Relaxed structures from a DFT study of SiH2Cl adsorbed on Si-terminated hexagonal MoSi2(10-11)

They can include metastable forms and reference structures, such as a clean host or a free molecule. Learned potentials proposed many of the starting structures, and made any amorphous part.

A slab (ClH2Mo18Si43), relaxed in rev-vdW-DF2 with the first 27 atoms held:
64
Lattice="10.3614 0 0 -1.1248 10.3002 0 0 0 22.5" pbc="T T F"
Si 4.466 0.665 6
Si 9.451 2.389 6.018
Si 7.545 4.098 6
Si 2.169 5.822 6.018
Si 0.262 7.532 6
Si 5.248 9.255 6.018
Si 1.502 1.751 6.596
Si 4.58 5.184 6.596
Si 7.659 8.617 6.596
Si 7.383 1.099 7.139
Mo 5.476 2.832 7.148
Si 0.1 4.532 7.139
Mo 8.555 6.265 7.148
Si 3.179 7.965 7.139
Mo 1.273 9.699 7.148
Mo 9.818 0.487 7.717
Mo 2.536 3.92 7.717
Mo 5.614 7.354 7.717
Si 3.408 1.566 8.296
Mo 8.417 3.292 8.287
Si 6.487 4.999 8.296
Mo 1.134 6.726 8.287
Si -0.796 8.433 8.296
Mo 4.213 10.159 8.287
Si 0.491 2.657 8.839
Si 3.57 6.09 8.839
Si 6.649 9.524 8.839
Si 1.383 0.376 9.383
Si 6.36 2.102 9.419
Si 4.468 3.804 9.368
Si 9.452 5.537 9.413
Si 7.551 7.234 9.368
Si 2.164 8.967 9.421
Si 4.562 8.34 10.04
Si 8.763 1.468 10.076
Si 1.484 4.904 10.066
Mo 2.348 2.55 10.489
Mo 5.421 5.992 10.483
Mo 8.52 9.41 10.529
Si 4.269 0.836 10.616
Si 7.346 4.253 10.559
Si 0.06 7.724 10.645
Mo 6.691 0.193 11.132
Mo 2.5 7.054 11.125
Mo 9.771 3.619 11.164
Mo 5.269 3.072 11.605
Mo 8.306 6.44 11.591
Mo 1.119 9.961 11.694
Si 0.272 1.252 11.85
Si 3.392 4.74 11.83
Si 6.403 8.14 11.837
Si 7.648 2.417 12.232
Si 0.356 5.813 12.202
Si 3.541 9.184 12.199
Si 8.638 0.083 12.815
Si 1.412 3.496 12.808
Si 6.287 5.157 12.819
Si 3.272 2.055 12.869
Si 4.543 6.882 12.87
Si 8.719 8.378 13.047
H 2.743 0.476 13.268
Si 0.386 9.117 13.995
Cl 1.308 7.485 14.975
H 0.15 10.047 15.143

A slab (ClH2Mo18Si43), relaxed in rev-vdW-DF2 with the first 27 atoms held:
64
Lattice="10.3614 0 0 -1.1248 10.3002 0 0 0 22.5" pbc="T T F"
Si 4.466 0.665 6
Si 9.451 2.389 6.018
Si 7.545 4.098 6
Si 2.169 5.822 6.018
Si 0.262 7.532 6
Si 5.248 9.255 6.018
Si 1.502 1.751 6.596
Si 4.58 5.184 6.596
Si 7.659 8.617 6.596
Si 7.383 1.099 7.139
Mo 5.476 2.832 7.148
Si 0.1 4.532 7.139
Mo 8.555 6.265 7.148
Si 3.179 7.965 7.139
Mo 1.273 9.699 7.148
Mo 9.818 0.487 7.717
Mo 2.536 3.92 7.717
Mo 5.614 7.354 7.717
Si 3.408 1.566 8.296
Mo 8.417 3.292 8.287
Si 6.487 4.999 8.296
Mo 1.134 6.726 8.287
Si -0.796 8.433 8.296
Mo 4.213 10.159 8.287
Si 0.491 2.657 8.839
Si 3.57 6.09 8.839
Si 6.649 9.524 8.839
Si 1.393 0.369 9.367
Si 6.368 2.097 9.423
Si 4.462 3.812 9.376
Si 9.44 5.533 9.42
Si 7.546 7.237 9.368
Si 2.168 8.972 9.411
Si 8.767 1.474 10.041
Si 1.482 4.903 10.078
Si 4.56 8.34 10.073
Mo 2.366 2.544 10.524
Mo 5.426 5.983 10.488
Mo 8.496 9.426 10.485
Si 4.262 0.852 10.639
Si 7.349 4.27 10.614
Si 0.063 7.687 10.561
Mo 6.698 0.188 11.138
Mo 9.773 3.624 11.139
Mo 2.489 7.059 11.166
Mo 8.348 6.504 11.605
Mo 1.025 9.873 11.589
Mo 5.316 3.094 11.687
Si 0.246 1.268 11.84
Si 3.353 4.694 11.849
Si 6.472 8.171 11.828
Si 7.743 2.32 12.198
Si 0.367 5.851 12.236
Si 3.447 9.252 12.216
Si 1.369 3.519 12.817
Si 4.488 6.932 12.81
Si 9.37 8.591 12.819
Si 8.746 0.016 12.875
Si 6.349 5.497 12.875
Si 2.585 1.522 13.036
H 5.864 3.91 13.236
Si 4.657 2.167 13.973
H 5.3 0.979 14.622
Cl 4.369 3.488 15.579

A slab (ClH2Mo18Si43), relaxed in rev-vdW-DF2 with the first 27 atoms held:
64
Lattice="10.3614 0 0 -1.1248 10.3002 0 0 0 22.5" pbc="T T F"
Si 4.466 0.665 6
Si 9.451 2.389 6.018
Si 7.545 4.098 6
Si 2.169 5.822 6.018
Si 0.262 7.532 6
Si 5.248 9.255 6.018
Si 1.502 1.751 6.596
Si 4.58 5.184 6.596
Si 7.659 8.617 6.596
Si 7.383 1.099 7.139
Mo 5.476 2.832 7.148
Si 0.1 4.532 7.139
Mo 8.555 6.265 7.148
Si 3.179 7.965 7.139
Mo 1.273 9.699 7.148
Mo 9.818 0.487 7.717
Mo 2.536 3.92 7.717
Mo 5.614 7.354 7.717
Si 3.408 1.566 8.296
Mo 8.417 3.292 8.287
Si 6.487 4.999 8.296
Mo 1.134 6.726 8.287
Si -0.796 8.433 8.296
Mo 4.213 10.159 8.287
Si 0.491 2.657 8.839
Si 3.57 6.09 8.839
Si 6.649 9.524 8.839
Si 1.381 0.362 9.39
Si 6.366 2.102 9.424
Si 4.47 3.801 9.38
Si 9.444 5.525 9.415
Si 7.552 7.236 9.371
Si 2.178 8.958 9.438
Si 4.592 8.332 10.048
Si 8.778 1.48 10.067
Si 1.511 4.894 10.059
Mo 2.35 2.53 10.509
Mo 5.41 5.985 10.492
Mo 8.527 9.426 10.478
Si 4.28 0.843 10.605
Si 7.352 4.269 10.579
Si 0.05 7.688 10.556
Mo 6.74 0.187 11.156
Mo 9.782 3.623 11.156
Mo 2.484 7.08 11.249
Mo 5.277 3.05 11.618
Mo 8.34 6.484 11.611
Mo 1.094 9.876 11.717
Si 0.31 1.274 11.824
Si 6.444 8.117 11.849
Si 3.385 4.717 11.861
Si 7.667 2.417 12.225
Si 0.353 5.761 12.166
Si 3.632 9.28 12.185
Si 8.799 0.093 12.834
Si 1.458 3.497 12.844
Si 6.321 5.171 12.831
Si 9.194 8.571 12.812
Si 3.252 1.965 12.898
Si 4.576 6.871 12.885
H 2.584 0.464 13.293
Si 1.51 8.027 13.478
H 0.644 7.198 14.392
Cl 2.815 8.753 15.037

A slab (ClH2Mo18Si43), relaxed in rev-vdW-DF2 with the first 27 atoms held:
64
Lattice="10.3614 0 0 -1.1248 10.3002 0 0 0 22.5" pbc="T T F"
Si 4.466 0.665 6
Si 9.451 2.389 6.018
Si 7.545 4.098 6
Si 2.169 5.822 6.018
Si 0.262 7.532 6
Si 5.248 9.255 6.018
Si 1.502 1.751 6.596
Si 4.58 5.184 6.596
Si 7.659 8.617 6.596
Si 7.383 1.099 7.139
Mo 5.476 2.832 7.148
Si 0.1 4.532 7.139
Mo 8.555 6.265 7.148
Si 3.179 7.965 7.139
Mo 1.273 9.699 7.148
Mo 9.818 0.487 7.717
Mo 2.536 3.92 7.717
Mo 5.614 7.354 7.717
Si 3.408 1.566 8.296
Mo 8.417 3.292 8.287
Si 6.487 4.999 8.296
Mo 1.134 6.726 8.287
Si -0.796 8.433 8.296
Mo 4.213 10.159 8.287
Si 0.491 2.657 8.839
Si 3.57 6.09 8.839
Si 6.649 9.524 8.839
Si 1.389 0.373 9.381
Si 6.372 2.108 9.428
Si 4.466 3.804 9.379
Si 9.444 5.545 9.424
Si 7.546 7.239 9.374
Si 2.158 8.957 9.426
Si 8.767 1.473 10.075
Si 1.485 4.917 10.069
Si 4.569 8.343 10.084
Si 4.297 0.813 10.537
Mo 2.332 2.552 10.53
Mo 5.425 5.991 10.478
Mo 8.498 9.42 10.478
Si 7.349 4.273 10.582
Si 0.074 7.695 10.589
Mo 9.762 3.63 11.149
Mo 6.712 0.19 11.187
Mo 2.503 7.058 11.183
Mo 5.274 3.047 11.616
Mo 8.342 6.485 11.608
Mo 1.063 9.902 11.617
Si 0.291 1.257 11.823
Si 3.406 4.713 11.838
Si 6.476 8.14 11.828
Si 7.679 2.41 12.228
Si 0.369 5.823 12.249
Si 3.474 9.255 12.234
Si 3.408 1.598 12.73
Si 1.429 3.532 12.742
Si 8.791 0.012 12.841
Si 6.321 5.175 12.824
Si 4.571 6.873 12.836
Si 9.385 8.589 12.818
Si 1.497 2.911 15.026
H 1.181 1.485 15.318
H 2.767 3.331 15.68
Cl -0.045 4.061 15.835

A slab (ClH2Mo18Si43), relaxed in rev-vdW-DF2 with the first 27 atoms held:
64
Lattice="10.3614 0 0 -1.1248 10.3002 0 0 0 22.5" pbc="T T F"
Si 4.466 0.665 6
Si 9.451 2.389 6.018
Si 7.545 4.098 6
Si 2.169 5.822 6.018
Si 0.262 7.532 6
Si 5.248 9.255 6.018
Si 1.502 1.751 6.596
Si 4.58 5.184 6.596
Si 7.659 8.617 6.596
Si 7.383 1.099 7.139
Mo 5.476 2.832 7.148
Si 0.1 4.532 7.139
Mo 8.555 6.265 7.148
Si 3.179 7.965 7.139
Mo 1.273 9.699 7.148
Mo 9.818 0.487 7.717
Mo 2.536 3.92 7.717
Mo 5.614 7.354 7.717
Si 3.408 1.566 8.296
Mo 8.417 3.292 8.287
Si 6.487 4.999 8.296
Mo 1.134 6.726 8.287
Si -0.796 8.433 8.296
Mo 4.213 10.159 8.287
Si 0.491 2.657 8.839
Si 3.57 6.09 8.839
Si 6.649 9.524 8.839
Si 1.373 0.37 9.377
Si 6.37 2.107 9.424
Si 4.469 3.804 9.38
Si 9.448 5.527 9.419
Si 7.551 7.237 9.373
Si 2.172 8.948 9.451
Si 8.788 1.482 10.074
Si 1.513 4.907 10.08
Si 4.59 8.327 10.054
Mo 2.348 2.538 10.5
Mo 5.413 5.982 10.483
Mo 8.524 9.423 10.468
Si 4.28 0.854 10.583
Si 7.352 4.263 10.577
Si 0.049 7.686 10.579
Mo 6.741 0.188 11.139
Mo 9.788 3.617 11.155
Mo 2.494 7.093 11.313
Mo 5.273 3.048 11.614
Mo 8.336 6.463 11.608
Mo 1.082 9.882 11.745
Si 0.321 1.274 11.872
Si 3.398 4.707 11.872
Si 6.45 8.118 11.872
Si 7.666 2.42 12.229
Si 0.351 5.743 12.202
Si 3.65 9.339 12.185
Si 8.772 0.088 12.819
Si 6.325 5.155 12.822
Si 9.143 8.55 12.799
Si 3.232 1.808 12.852
Si 1.488 3.466 12.855
Si 4.612 6.866 12.881
Si 1.619 8.104 13.534
H 1.192 9.877 13.532
H 0.652 7.467 14.487
Cl 3.072 8.692 15.031
